Relaxed structures: P-3m1 SrZn2As2(10-11) on Pmn21 Cu2HgSiSe4(010)

3 cells of SrZn2As2(10-11) on 2 of Cu2HgSiSe4(010), with [01-1-1] along [101]; the film is strained by +4.3% and −1.3% in the plane and +0.0% along its normal. The learned potential PET-MAD placed the film on the substrate, for up to three pairs of terminations. DFT then relaxed up to 6 Å on each side of the interface, with the rest of the substrate held and the rest of the film rigid, and the same atoms of each slab alone.

The interface (42 As, 32 Cu, 16 Hg, 64 Se, 16 Si, 21 Sr and 42 Zn atoms), relaxed in r2SCAN+rVV10:
233
Lattice="6.5741 8.0027 0 -6.5741 8.0027 0 0 0 61.44" pbc="T T F"
Se 0.906 2.204 6.785
Se 0.906 5.802 6.787
Se 0.906 10.207 6.785
Se 0.906 13.805 6.787
Se -2.19 3.998 7.514
Se -2.19 12 7.514
Cu -3.512 5.92 7.655
Cu 3.062 5.92 7.655
Cu -3.514 10.077 7.658
Cu 3.06 10.077 7.658
Si 0.088 4.004 7.923
Si 0.088 12.007 7.923
Hg -6.447 8.008 8.079
Hg 0.127 8.008 8.079
Se -2.585 7.999 8.219
Se 3.989 7.999 8.219
Hg -3.284 11.998 10.049
Hg 3.29 11.998 10.049
Se 0.615 4.004 10.174
Se 0.615 12.007 10.174
Si -3.242 8.002 10.406
Si 3.332 8.002 10.406
Se -5.526 8.002 10.604
Se 1.048 8.002 10.604
Cu 0.007 2.009 11.351
Cu 0.007 5.994 11.351
Cu 0.007 10.011 11.351
Cu 0.007 13.997 11.351
Se -2.379 6.189 11.482
Se 4.195 6.189 11.482
Se -2.379 9.817 11.482
Se 4.195 9.817 11.482
Se 0.908 2.187 13.595
Se 0.908 5.815 13.595
Se 0.908 10.19 13.595
Se 0.908 13.818 13.595
Cu -3.28 6.01 13.727
Cu 3.294 6.01 13.727
Cu -3.28 9.995 13.727
Cu 3.294 9.995 13.727
Se -2.239 4.001 14.497
Se -2.239 12.004 14.497
Si 0.053 4.001 14.713
Si 0.053 12.004 14.713
Se -2.666 8.003 14.908
Hg -0.01 8.003 14.897
Se 3.908 8.003 14.908
Hg 6.564 8.003 14.897
Se 0.621 4.001 16.942
Se 0.621 12.004 16.942
Hg 3.277 4.001 16.952
Hg 3.277 12.004 16.952
Si -3.234 8.003 17.136
Si 3.34 8.003 17.136
Se -5.527 8.003 17.352
Se 1.048 8.003 17.352
Cu 0.007 2.009 18.123
Cu 0.007 5.994 18.123
Cu 0.007 10.011 18.123
Cu 0.007 13.997 18.123
Se -2.379 6.189 18.254
Se 4.195 6.189 18.254
Se -2.379 9.817 18.254
Se 4.195 9.817 18.254
Se 0.908 2.187 20.368
Se 0.908 5.815 20.368
Se 0.908 10.19 20.368
Se 0.908 13.818 20.368
Cu -3.28 6.01 20.499
Cu 3.294 6.01 20.499
Cu -3.28 9.995 20.499
Cu 3.294 9.995 20.499
Se -2.239 4.001 21.269
Se -2.239 12.004 21.269
Si 0.053 4.001 21.485
Si 0.053 12.004 21.485
Se -2.666 8.003 21.68
Hg -0.01 8.003 21.669
Se 3.908 8.003 21.68
Hg 6.564 8.003 21.669
Se 0.621 4.001 23.714
Hg 3.277 4.001 23.724
Se 0.621 12.004 23.714
Hg 3.277 12.004 23.724
Si -3.234 8.003 23.908
Si 3.34 8.003 23.908
Se -5.527 8.003 24.124
Se 1.048 8.003 24.124
Cu 0.007 2.009 24.895
Cu 0.007 5.994 24.895
Cu 0.007 10.011 24.895
Cu 0.007 13.997 24.895
Se -2.379 6.189 25.026
Se 4.195 6.189 25.026
Se -2.379 9.817 25.026
Se 4.195 9.817 25.026
Se 0.908 2.187 27.14
Se 0.908 5.815 27.14
Se 0.908 10.19 27.14
Se 0.908 13.818 27.14
Cu -3.287 6.036 27.267
Cu 3.289 6.009 27.266
Cu -3.277 9.967 27.282
Cu 3.284 10.005 27.261
Se -2.242 4.015 27.991
Se -2.202 12.003 27.968
Si 0.044 4.001 28.246
Si 0.08 12.009 28.264
Se -2.618 7.991 28.447
Se 3.855 8.006 28.436
Hg 6.51 7.995 28.414
Hg 0.072 7.998 28.6
Hg 3.122 3.912 30.32
Se 0.808 12.11 30.447
Hg -3.014 3.793 30.523
Se 0.528 3.9 30.474
Si 3.388 7.949 30.695
Si -3.156 7.991 30.686
Se -5.448 8.283 30.855
Cu -0.202 6.069 30.95
Cu -0.019 10.028 31.097
Cu -0.044 14.277 31.072
Se 1.094 7.987 31.165
Se 4.259 6.048 31.611
Se -2.28 9.896 31.631
Se -2.417 6.148 31.83
Se 4.236 9.645 31.909
Cu -0.314 0.454 32.744
Zn -2.308 10.487 34.212
Zn 2.069 10.55 34.348
Zn -0.112 2.608 34.449
As 2.067 3.745 34.543
As -0.114 11.755 34.47
Sr -4.45 6.008 34.628
Sr -0.143 6.032 34.639
As -2.306 3.74 34.656
Sr 4.231 5.979 34.747
As -0.122 0.226 35.043
As 2.045 8.235 34.985
As -2.299 8.225 35.082
Zn -4.405 9.417 35.851
Zn -0.132 9.358 35.855
Zn 4.184 9.379 35.867
Zn -0.107 12.158 37.006
Zn -2.306 4.195 37.128
Zn 2.055 4.178 37.053
As -0.117 5.349 37.798
As 4.265 5.327 37.798
As 2.065 13.345 37.783
Sr 2.06 7.605 38.048
Sr -2.314 7.604 38.072
Sr -0.119 15.591 38.063
As -4.519 9.898 38.284
As -0.122 9.916 38.283
As 4.261 9.883 38.296
Zn -0.126 3.06 38.997
Zn -2.318 11.062 38.997
Zn 2.065 11.062 38.997
Zn -4.504 5.755 40.315
Zn -0.121 5.755 40.315
Zn 4.261 5.755 40.315
As -2.312 6.933 41.07
As 2.071 6.933 41.07
As -0.121 14.936 41.07
Sr -4.505 9.213 41.281
Sr -0.123 9.213 41.281
Sr 4.26 9.213 41.281
As -0.124 3.492 41.495
As -2.316 11.495 41.495
As 2.067 11.495 41.495
Zn -2.318 4.671 42.249
Zn 2.065 4.671 42.249
Zn -0.126 12.674 42.249
Zn -2.313 7.367 43.567
Zn 2.07 7.367 43.567
Zn -0.121 15.369 43.567
As -4.503 8.545 44.322
As -0.121 8.545 44.322
As 4.262 8.545 44.322
Sr -0.123 2.822 44.533
Sr -2.314 10.824 44.533
Sr 2.069 10.824 44.533
As -2.316 5.104 44.747
As 2.067 5.104 44.747
As -0.124 13.107 44.747
Zn -4.509 6.283 45.501
Zn -0.126 6.283 45.501
Zn 4.256 6.283 45.501
Zn -4.504 8.978 46.819
Zn -0.121 8.978 46.819
Zn 4.261 8.978 46.819
As -0.121 2.154 47.574
As -2.312 10.157 47.574
As 2.071 10.157 47.574
Sr -2.314 4.433 47.785
Sr 2.069 4.433 47.785
Sr -0.123 12.436 47.785
As -4.507 6.716 47.999
As -0.124 6.716 47.999
As 4.259 6.716 47.999
Zn -2.318 7.895 48.753
Zn 2.065 7.895 48.753
Zn 6.448 7.895 48.753
Zn -0.121 2.587 50.071
Zn -2.313 10.59 50.071
Zn 2.07 10.59 50.071
As -2.315 3.757 50.779
As 2.068 3.757 50.779
As -0.124 11.76 50.779
Sr -4.51 6.038 51.023
Sr -0.127 6.038 51.023
Sr 4.255 6.038 51.023
As -0.126 0.31 51.267
As -2.318 8.313 51.267
As 2.065 8.313 51.267
Zn -4.508 9.498 51.988
Zn -0.125 9.498 51.988
Zn 4.258 9.498 51.988
Zn -2.313 4.311 53.211
Zn 2.069 4.311 53.211
Zn -0.122 12.314 53.211
As -0.125 5.428 54.102
As 4.258 5.428 54.102
As 2.066 13.431 54.102
Sr -2.319 7.654 54.325
Sr 2.064 7.654 54.325
Sr -0.127 15.656 54.325
As -4.507 9.91 54.501
As -0.125 9.91 54.501
As 4.258 9.91 54.501
Zn -0.123 3.097 54.644
Zn -2.315 11.099 54.644
Zn 2.068 11.099 54.644

The strained slab of P-3m1 SrZn2As2(10-11) alone (42 As, 21 Sr and 42 Zn atoms), relaxed in r2SCAN+rVV10:
105
Lattice="6.5741 8.0027 0 -6.5741 8.0027 0 0 0 33.6" pbc="T T F"
Zn -0.118 2.551 6.726
Zn -2.31 10.554 6.726
Zn 2.073 10.554 6.726
As -2.309 3.749 6.833
As 2.073 3.749 6.833
As -0.118 11.752 6.833
Sr -4.502 5.978 7.032
Sr -0.119 5.978 7.032
Sr 4.264 5.978 7.032
As -0.119 0.211 7.22
As -2.31 8.214 7.22
As 2.072 8.214 7.22
Zn -4.502 9.316 8.113
Zn -0.119 9.316 8.113
Zn 4.263 9.316 8.113
Zn -2.309 4.164 9.336
Zn 2.073 4.164 9.336
Zn -0.118 12.166 9.336
As -0.117 5.337 10.079
As 4.265 5.337 10.079
As 2.074 13.34 10.079
Sr -2.31 7.605 10.313
Sr 2.073 7.605 10.313
Sr -0.118 15.608 10.313
As -4.502 9.892 10.545
As -0.119 9.892 10.545
As 4.264 9.892 10.545
Zn -0.119 3.051 11.265
Zn -2.311 11.054 11.265
Zn 2.072 11.054 11.265
Zn -4.497 5.747 12.583
Zn -0.114 5.747 12.583
Zn 4.269 5.747 12.583
As -2.305 6.925 13.339
As 2.078 6.925 13.339
As -0.114 14.928 13.339
Sr -4.498 9.204 13.55
Sr -0.116 9.204 13.55
Sr 4.267 9.204 13.55
As -0.117 3.484 13.764
As -2.308 11.486 13.764
As 2.074 11.486 13.764
Zn -2.311 4.663 14.517
Zn 2.072 4.663 14.517
Zn -0.119 12.666 14.517
Zn -2.306 7.358 15.835
Zn 2.077 7.358 15.835
Zn -0.114 15.361 15.835
As -4.496 8.537 16.591
As -0.114 8.537 16.591
As 4.269 8.537 16.591
Sr -0.116 2.813 16.802
Sr -2.307 10.816 16.802
Sr 2.076 10.816 16.802
As -2.308 5.096 17.016
As 2.074 5.096 17.016
As -0.117 13.098 17.016
Zn -4.502 6.275 17.77
Zn -0.119 6.275 17.77
Zn 4.263 6.275 17.77
Zn -4.497 8.97 19.087
Zn -0.114 8.97 19.087
Zn 4.269 8.97 19.087
As -0.114 2.146 19.843
As -2.305 10.148 19.843
As 2.078 10.148 19.843
Sr -2.307 4.425 20.054
Sr 2.076 4.425 20.054
Sr -0.116 12.428 20.054
As -4.5 6.707 20.268
As -0.117 6.707 20.268
As 4.266 6.707 20.268
Zn -2.311 7.886 21.022
Zn 2.072 7.886 21.022
Zn 6.455 7.886 21.022
Zn -0.114 2.579 22.34
Zn -2.306 10.582 22.34
Zn 2.077 10.582 22.34
As -2.308 3.748 23.048
As 2.075 3.748 23.048
As -0.117 11.751 23.048
Sr -4.503 6.03 23.291
Sr -0.12 6.03 23.291
Sr 4.263 6.03 23.291
As -0.119 0.302 23.536
As -2.311 8.305 23.536
As 2.072 8.305 23.536
Zn -4.501 9.49 24.257
Zn -0.118 9.49 24.257
Zn 4.265 9.49 24.257
Zn -2.306 4.303 25.48
Zn 2.076 4.303 25.48
Zn -0.115 12.305 25.48
As -0.118 5.42 26.371
As 4.265 5.42 26.371
As 2.073 13.422 26.371
Sr -2.312 7.645 26.594
Sr 2.071 7.645 26.594
Sr -0.12 15.648 26.594
As -4.5 9.902 26.769
As -0.118 9.902 26.769
As 4.265 9.902 26.769
Zn -0.116 3.088 26.913
Zn -2.308 11.091 26.913
Zn 2.075 11.091 26.913
